Relaxed structures from a DFT study of the Σ7 (321)[-111] symmetric tilt grain boundary in diamond-cubic C

They can include metastable forms and reference structures, such as a clean host or a free molecule. Learned potentials proposed many of the starting structures, and made any amorphous part.

One form of the boundary (C88), relaxed in r2SCAN:
88
Lattice="4.1108 3.8453 0 -2.0554 3.8453 0 0 0 21.1401" pbc="T T T"
C 0.753 0.975 0.209
C 3.319 4.827 0.236
C 1.264 6.208 0.698
C 2.801 6.2 0.704
C 1.266 3.734 1.144
C 2.799 3.733 1.201
C 1.259 1.249 1.616
C 0.763 5.11 1.635
C 0.751 2.616 2.046
C -0.792 2.637 2.135
C -1.331 4.013 2.597
C 3.325 4.016 2.695
C 1.309 5.394 3.088
C 2.824 5.425 3.163
C 1.259 2.893 3.399
C 2.788 2.856 3.618
C 0.757 4.24 3.832
C -0.761 4.382 3.931
C 0.795 1.871 4.411
C -0.702 1.956 4.635
C -0.702 3.5 5.126
C 0.798 3.941 5.278
C 0.783 6.468 5.485
C 1.372 2.604 5.615
C 1.312 5.104 6.035
C 2.868 5.105 5.985
C 3.365 3.709 6.43
C -1.294 3.643 6.495
C -0.759 2.295 7.016
C 0.801 2.294 6.997
C -0.747 4.773 7.442
C 0.798 4.811 7.466
C 1.309 3.414 7.93
C 2.841 3.42 7.909
C 1.302 5.893 8.41
C 2.846 5.876 8.424
C -1.262 4.501 8.878
C 3.361 4.508 8.879
C -0.748 3.136 9.369
C 0.793 3.137 9.355
C 1.306 1.758 9.831
C 0.79 5.614 9.831
C 1.304 4.232 10.297
C 2.847 4.236 10.307
C -1.263 2.863 10.806
C 1.303 6.716 10.779
C -0.745 1.49 11.274
C 0.791 1.482 11.268
C 0.789 3.957 11.714
C -0.743 3.958 11.771
C 1.293 2.58 12.205
C 0.796 6.441 12.186
C 1.304 5.075 12.616
C 2.847 5.053 12.705
C 3.386 3.677 13.167
C -1.27 3.675 13.265
C -0.769 2.265 13.733
C 0.747 2.297 13.658
C 0.796 4.798 13.969
C -0.733 4.834 14.188
C 1.299 3.451 14.403
C 2.817 3.308 14.501
C 1.26 5.82 14.981
C 2.757 5.735 15.205
C 2.758 4.19 15.696
C 1.258 3.749 15.848
C 1.273 1.223 16.055
C 0.683 5.087 16.185
C -0.812 2.586 16.555
C 0.743 2.587 16.605
C -1.31 3.982 17
C 3.349 4.048 17.065
C 1.254 5.396 17.567
C 2.814 5.396 17.586
C 1.257 2.88 18.036
C 2.802 2.917 18.012
C -0.786 4.27 18.479
C 0.746 4.276 18.5
C -0.791 1.814 18.994
C 0.753 1.797 18.98
C -1.306 3.182 19.449
C 3.318 3.19 19.448
C 1.262 4.554 19.925
C 2.803 4.554 19.939
C 1.265 2.076 20.401
C 0.749 5.933 20.401
C -0.792 3.455 20.877
C 0.752 3.458 20.867

The cleaved cell (C88), relaxed in r2SCAN:
88
Lattice="4.1108 3.8453 0 -2.0554 3.8453 0 0 0 34.1401" pbc="T T F"
C 0.568 4.018 7.015
C 1.369 2.941 7.297
C 3.694 4.061 7.307
C 2.902 5.169 7.479
C 2.857 2.876 7.581
C 1.335 5.225 7.567
C -0.951 3.829 7.802
C -0.718 2.391 8.374
C 0.781 2.302 8.498
C -0.695 4.809 8.932
C 0.841 4.793 9.024
C 2.785 3.273 9.399
C 1.287 3.381 9.473
C 2.846 5.886 9.848
C 1.317 5.852 9.933
C -1.265 4.472 10.328
C 3.365 4.474 10.265
C -0.755 3.107 10.835
C 0.775 3.101 10.864
C 1.295 1.719 11.314
C 0.789 5.569 11.334
C 1.298 4.194 11.791
C 2.841 4.2 11.755
C -1.274 2.829 12.274
C 1.297 6.683 12.254
C 0.784 1.443 12.744
C -0.752 1.454 12.734
C -0.751 3.921 13.246
C 0.784 3.92 13.2
C 1.285 2.543 13.684
C 0.789 6.41 13.664
C 1.297 5.041 14.095
C 2.839 5.017 14.175
C 3.379 3.643 14.643
C -1.277 3.639 14.74
C 0.74 2.261 15.136
C -0.776 2.23 15.205
C 0.79 4.765 15.448
C -0.74 4.799 15.665
C 1.292 3.416 15.879
C 2.81 3.274 15.978
C 1.253 5.786 16.46
C 2.75 5.7 16.68
C 2.751 4.156 17.172
C 1.251 3.715 17.325
C 1.266 1.189 17.53
C 0.676 5.052 17.663
C -0.819 2.552 18.029
C 0.736 2.553 18.081
C -1.316 3.949 18.474
C 3.343 4.013 18.54
C 1.248 5.36 19.048
C 2.807 5.361 19.06
C 1.25 2.847 19.513
C 2.795 2.882 19.489
C -0.793 4.238 19.952
C 0.738 4.239 19.985
C -0.799 1.781 20.464
C 0.745 1.769 20.455
C -1.31 3.152 20.914
C 3.311 3.155 20.923
C 1.256 4.516 21.422
C 2.796 4.519 21.41
C 1.258 2.047 21.88
C 0.739 5.896 21.883
C -0.798 3.426 22.336
C 0.743 3.418 22.385
C 0.748 0.948 22.805
C 3.308 4.794 22.83
C 1.258 6.175 23.312
C 2.788 6.174 23.272
C 2.803 3.697 23.815
C 1.267 3.694 23.878
C 1.275 1.231 24.208
C 0.748 5.109 24.295
C 0.688 2.497 24.743
C -0.81 2.609 24.664
C -1.256 4.018 25.117
C 3.373 4.034 25.209
C 2.794 5.374 25.641
C 1.296 5.461 25.768
C 3.118 3.055 26.339
C 0.76 2.102 26.558
C -0.763 4.45 26.573
C 0.804 4.394 26.663
C -0.729 2.167 26.842
C 1.596 3.285 26.835
C -1.53 3.243 27.125

The cleaved cell (C88), relaxed in r2SCAN:
88
Lattice="4.1108 3.8453 0 -2.0554 3.8453 0 0 0 34.1401" pbc="T T F"
C -1.485 3.78 7.021
C -0.684 2.705 7.307
C 1.642 3.822 7.309
C 0.849 4.929 7.481
C 0.806 2.64 7.599
C -0.718 4.985 7.575
C 3.163 3.593 7.804
C 1.34 5.998 8.372
C 2.838 5.911 8.506
C 3.418 4.573 8.935
C -1.211 4.551 9.031
C 0.733 3.027 9.393
C -0.765 3.144 9.488
C 0.793 5.644 9.84
C 1.32 1.761 9.939
C 1.31 4.225 10.25
C 2.848 4.236 10.325
C 1.3 6.718 10.817
C -1.278 2.865 10.887
C -0.753 1.486 11.328
C 0.792 1.478 11.349
C 0.785 3.951 11.732
C -0.747 3.955 11.838
C 0.788 6.439 12.225
C 1.288 2.582 12.257
C 1.3 5.07 12.645
C 2.841 5.047 12.75
C 3.381 3.674 13.211
C -1.272 3.672 13.32
C 0.741 2.298 13.709
C -0.774 2.262 13.782
C 0.791 4.794 14.006
C -0.738 4.834 14.239
C 1.294 3.451 14.448
C 2.812 3.306 14.544
C 1.256 5.817 15.021
C 2.753 5.732 15.249
C 2.754 4.189 15.739
C 1.254 3.75 15.892
C 1.269 1.223 16.096
C 0.68 5.087 16.226
C -0.817 2.585 16.597
C 0.739 2.587 16.648
C -1.314 3.982 17.041
C 3.346 4.048 17.107
C 1.251 5.397 17.609
C 2.81 5.396 17.628
C 1.253 2.88 18.079
C 2.798 2.918 18.054
C -0.79 4.271 18.521
C 0.742 4.276 18.543
C -0.795 1.816 19.036
C 0.748 1.797 19.024
C -1.31 3.186 19.491
C 3.313 3.191 19.488
C 1.259 4.553 19.968
C 2.799 4.555 19.981
C 1.261 2.076 20.447
C 0.745 5.933 20.439
C -0.796 3.459 20.922
C 0.748 3.454 20.913
C 0.745 0.98 21.404
C 3.315 4.829 21.417
C 1.26 6.208 21.868
C 2.797 6.206 21.878
C 1.261 3.731 22.332
C 2.802 3.729 22.378
C 1.256 1.258 22.823
C 0.751 5.103 22.794
C -0.795 2.639 23.307
C 0.736 2.637 23.268
C -1.304 4.006 23.809
C 3.326 4.004 23.872
C 1.278 5.386 24.199
C 2.807 5.418 24.29
C 2.747 2.806 24.737
C 1.248 2.918 24.659
C 0.802 4.327 25.109
C -0.734 4.343 25.203
C 0.742 1.838 25.636
C -0.757 1.925 25.763
C -0.989 3.364 26.333
C 1.296 4.76 26.566
C 0.764 6.257 26.55
C 2.863 4.703 26.656
C 1.331 2.477 26.836
C 3.655 3.595 26.829
C 0.529 3.553 27.119
